Relaxed structures: Fm-3m NiSi2(111) on P-3m1 Er2O2Se(0001)

7 cells of NiSi2(111) on 7 of Er2O2Se(0001), with [1-32] along [5-4-10]; the film is strained by −0.9% and −0.9% in the plane and +0.8% along its normal. The learned potential PET-MAD placed the film on the substrate, for up to three pairs of terminations. DFT then relaxed up to 6 Å on each side of the interface, with the rest of the substrate held and the rest of the film rigid, and the same atoms of each slab alone.

The interface (42 Er, 28 Ni, 42 O, 21 Se and 56 Si atoms), relaxed in r2SCAN+rVV10:
189
Lattice="-1.8836 9.7874 0 -7.5344 -6.5249 0 0 0 44.8" pbc="T T F"
O -7.534 -4.35 6.572
O -5.651 -1.088 6.572
O -1.884 -1.088 6.572
O -7.534 2.175 6.572
O -3.767 2.175 6.572
O -5.651 5.437 6.572
O -1.884 5.437 6.572
Er -7.536 -2.176 7.156
Er -3.768 -2.176 7.156
Er -5.652 1.087 7.156
Er -1.885 1.087 7.156
Er -7.536 4.349 7.156
Er -3.768 4.349 7.156
Er -1.885 7.612 7.156
Se -5.651 -3.26 9.161
Se -7.535 0.002 9.161
Se -3.767 0.002 9.161
Se 0 0.002 9.161
Se -5.651 3.264 9.161
Se -1.884 3.264 9.161
Se -3.767 6.527 9.161
Er -7.538 -4.351 11.164
Er -5.654 -1.089 11.164
Er -1.887 -1.089 11.164
Er -7.538 2.174 11.164
Er -3.771 2.174 11.164
Er -5.654 5.436 11.164
Er -1.887 5.436 11.164
O -7.534 -2.175 11.756
O -3.767 -2.175 11.756
O -5.651 1.088 11.756
O -1.884 1.088 11.756
O -7.534 4.35 11.756
O -3.767 4.35 11.756
O -1.884 7.612 11.756
O -7.534 -4.35 13.439
O -5.651 -1.087 13.439
O -1.884 -1.087 13.439
O -7.534 2.175 13.439
O -3.767 2.175 13.439
O -5.651 5.438 13.439
O -1.884 5.438 13.439
Er -7.534 -2.175 13.996
Er -3.767 -2.175 13.996
Er -5.651 1.088 13.996
Er -1.884 1.088 13.996
Er -7.534 4.35 13.996
Er -3.767 4.35 13.996
Er -1.884 7.612 13.996
Se -5.651 -3.263 15.954
Se -7.534 0 15.954
Se -3.767 0 15.954
Se 0 0 15.954
Se -5.651 3.263 15.954
Se -1.884 3.263 15.954
Se -3.767 6.525 15.954
Er -7.534 -4.35 17.911
Er -5.651 -1.087 17.911
Er -1.884 -1.087 17.911
Er -7.534 2.175 17.911
Er -3.767 2.175 17.911
Er -5.651 5.438 17.911
Er -1.884 5.438 17.911
O -7.534 -2.175 18.467
O -3.767 -2.175 18.467
O -5.651 1.088 18.467
O -1.884 1.088 18.467
O -7.534 4.35 18.467
O -3.767 4.35 18.467
O -1.884 7.612 18.467
O -7.534 -4.35 20.151
O -5.651 -1.087 20.151
O -1.884 -1.087 20.151
O -7.534 2.175 20.151
O -3.767 2.175 20.151
O -5.651 5.438 20.151
O -1.884 5.438 20.151
Er -7.528 -2.173 20.706
Er -3.768 -2.18 20.718
Er -5.655 1.092 20.706
Er -1.884 1.087 20.706
Er -7.53 4.351 20.717
Er -3.771 4.353 20.718
Er -1.885 7.606 20.706
Se -5.697 -3.223 22.644
Se -5.661 3.204 22.643
Se -3.711 6.545 22.643
Se -3.807 0.048 22.673
Se -1.823 3.272 22.673
Se -1.905 9.73 22.672
Se -7.535 -0.001 22.823
Er -5.651 5.44 24.507
Er -1.998 -1.063 24.65
Er -7.499 -4.465 24.652
Er -5.51 -1.035 24.688
Er -7.65 2.273 24.685
Er -3.685 2.265 24.652
Er -1.908 5.283 24.693
O -1.884 1.084 24.915
O -3.811 -2.203 24.955
O -7.484 4.329 24.952
O -3.775 4.405 24.953
O -7.247 -2.245 25.485
O -5.738 1.372 25.487
O -2.084 7.395 25.483
Si -6.892 -2.07 27.195
Si -6.059 1.596 27.196
Si -2.116 7.007 27.194
Si -7.257 -5.746 27.399
Si -3.231 -0.63 27.404
Si -2.696 3.116 27.393
Si -5.652 5.439 27.436
Ni -5.438 -0.428 28.044
Ni -8.208 2.03 28.042
Ni -1.419 4.926 28.046
Ni -5.964 -3.981 28.161
Ni -1.885 1.087 28.244
Ni -4.867 3.351 28.161
Ni -4.231 7.158 28.158
Si -4.527 -2.351 28.828
Si -7.534 -0.001 28.777
Si -4.066 1.329 28.824
Si -0.581 2.858 28.822
Si -6.999 3.777 28.827
Si -3.535 5.097 28.826
Si -2.881 8.863 28.823
Si -5.408 -0.345 30.344
Si -8.3 2.016 30.344
Si -1.366 4.857 30.346
Si -5.936 -4.021 30.414
Si -4.855 3.399 30.416
Si -4.288 7.15 30.414
Si -1.887 1.088 30.466
Ni -4.555 -2.328 31.209
Ni -7.532 0.001 31.202
Ni -4.06 1.366 31.205
Ni -0.553 2.836 31.204
Ni -7.005 3.747 31.209
Ni -3.506 5.113 31.21
Ni -2.918 8.852 31.202
Si -7.264 -5.724 31.97
Si -6.715 -2.007 31.971
Si -3.205 -0.628 31.972
Si -6.199 1.712 31.97
Si -2.703 3.097 31.97
Si -5.646 5.44 31.974
Si -2.14 6.827 31.971
Si -8.062 -3.722 33.525
Si -4.564 -2.324 33.525
Si -7.524 0.007 33.525
Si -4.026 1.405 33.525
Si -6.986 3.735 33.525
Si -3.487 5.133 33.525
Si -2.949 8.862 33.525
Ni -7.256 -5.742 34.292
Ni -6.718 -2.014 34.292
Ni -3.22 -0.615 34.292
Ni -6.18 1.715 34.292
Ni -2.682 3.113 34.292
Ni -5.642 5.443 34.292
Ni -2.143 6.842 34.292
Si -5.91 -4.033 35.104
Si -5.371 -0.304 35.104
Si -1.873 1.094 35.104
Si -8.331 2.026 35.104
Si -4.833 3.424 35.104
Si -1.335 4.822 35.104
Si -4.295 7.153 35.104
Si -7.259 -5.741 36.658
Si -6.721 -2.012 36.658
Si -3.223 -0.614 36.658
Si -6.183 1.716 36.658
Si -2.684 3.115 36.658
Si -5.644 5.445 36.658
Si -2.146 6.843 36.658
Ni -5.914 -4.032 37.394
Ni -5.376 -0.303 37.394
Ni -1.878 1.095 37.394
Ni -8.336 2.027 37.394
Ni -4.838 3.425 37.394
Ni -1.34 4.823 37.394
Ni -4.3 7.154 37.394
Si -8.067 -3.72 38.168
Si -4.569 -2.322 38.168
Si -1.07 -0.924 38.168
Si -7.528 0.008 38.168
Si -4.03 1.407 38.168
Si -6.99 3.737 38.168
Si -3.492 5.135 38.168

The strained slab of Fm-3m NiSi2(111) alone (28 Ni and 56 Si atoms), relaxed in r2SCAN+rVV10:
84
Lattice="-1.8836 9.7874 0 -7.5344 -6.5249 0 0 0 24" pbc="T T F"
Si -7.278 -5.753 6.645
Si -6.74 -2.025 6.645
Si -3.242 -0.626 6.645
Si -6.202 1.704 6.645
Si -2.704 3.102 6.645
Si -5.664 5.433 6.645
Si -2.166 6.831 6.645
Ni -5.931 -4.047 7.365
Ni -5.393 -0.319 7.365
Ni -1.895 1.079 7.365
Ni -8.353 2.011 7.365
Ni -4.855 3.41 7.365
Ni -1.357 4.808 7.365
Ni -4.317 7.138 7.365
Si -4.585 -2.341 8.078
Si -7.545 -0.011 8.078
Si -4.046 1.387 8.078
Si -0.548 2.785 8.078
Si -7.006 3.718 8.078
Si -3.508 5.116 8.078
Si -2.97 8.844 8.078
Si -5.928 -4.044 9.645
Si -5.39 -0.316 9.645
Si -1.892 1.083 9.645
Si -8.35 2.015 9.645
Si -4.852 3.413 9.645
Si -1.354 4.811 9.645
Si -4.314 7.142 9.645
Ni -4.578 -2.336 10.44
Ni -7.538 -0.005 10.44
Ni -4.04 1.393 10.44
Ni -0.542 2.791 10.44
Ni -7 3.723 10.44
Ni -3.502 5.121 10.44
Ni -2.963 8.85 10.44
Si -7.266 -5.754 11.228
Si -6.728 -2.025 11.228
Si -3.23 -0.627 11.228
Si -6.19 1.703 11.228
Si -2.692 3.102 11.228
Si -5.652 5.432 11.228
Si -2.154 6.83 11.228
Si -8.067 -3.731 12.771
Si -4.569 -2.333 12.771
Si -7.529 -0.002 12.771
Si -4.031 1.396 12.771
Si -6.991 3.726 12.771
Si -3.493 5.124 12.771
Si -2.955 8.853 12.771
Ni -7.261 -5.751 13.538
Ni -6.723 -2.023 13.538
Ni -3.225 -0.624 13.538
Ni -6.185 1.706 13.538
Ni -2.687 3.104 13.538
Ni -5.647 5.435 13.538
Ni -2.149 6.833 13.538
Si -5.915 -4.042 14.349
Si -5.377 -0.313 14.349
Si -1.879 1.085 14.349
Si -8.336 2.017 14.349
Si -4.838 3.415 14.349
Si -1.34 4.814 14.349
Si -4.3 7.144 14.349
Si -7.264 -5.75 15.904
Si -6.726 -2.021 15.904
Si -3.228 -0.623 15.904
Si -6.188 1.707 15.904
Si -2.69 3.106 15.904
Si -5.65 5.436 15.904
Si -2.151 6.834 15.904
Ni -5.92 -4.041 16.64
Ni -5.381 -0.312 16.64
Ni -1.883 1.086 16.64
Ni -8.341 2.018 16.64
Ni -4.843 3.416 16.64
Ni -1.345 4.814 16.64
Ni -4.305 7.145 16.64
Si -4.574 -2.331 17.413
Si -1.076 -0.933 17.413
Si -7.534 0 17.413
Si -4.036 1.398 17.413
Si -0.538 2.796 17.413
Si -6.996 3.728 17.413
Si -3.497 5.126 17.413
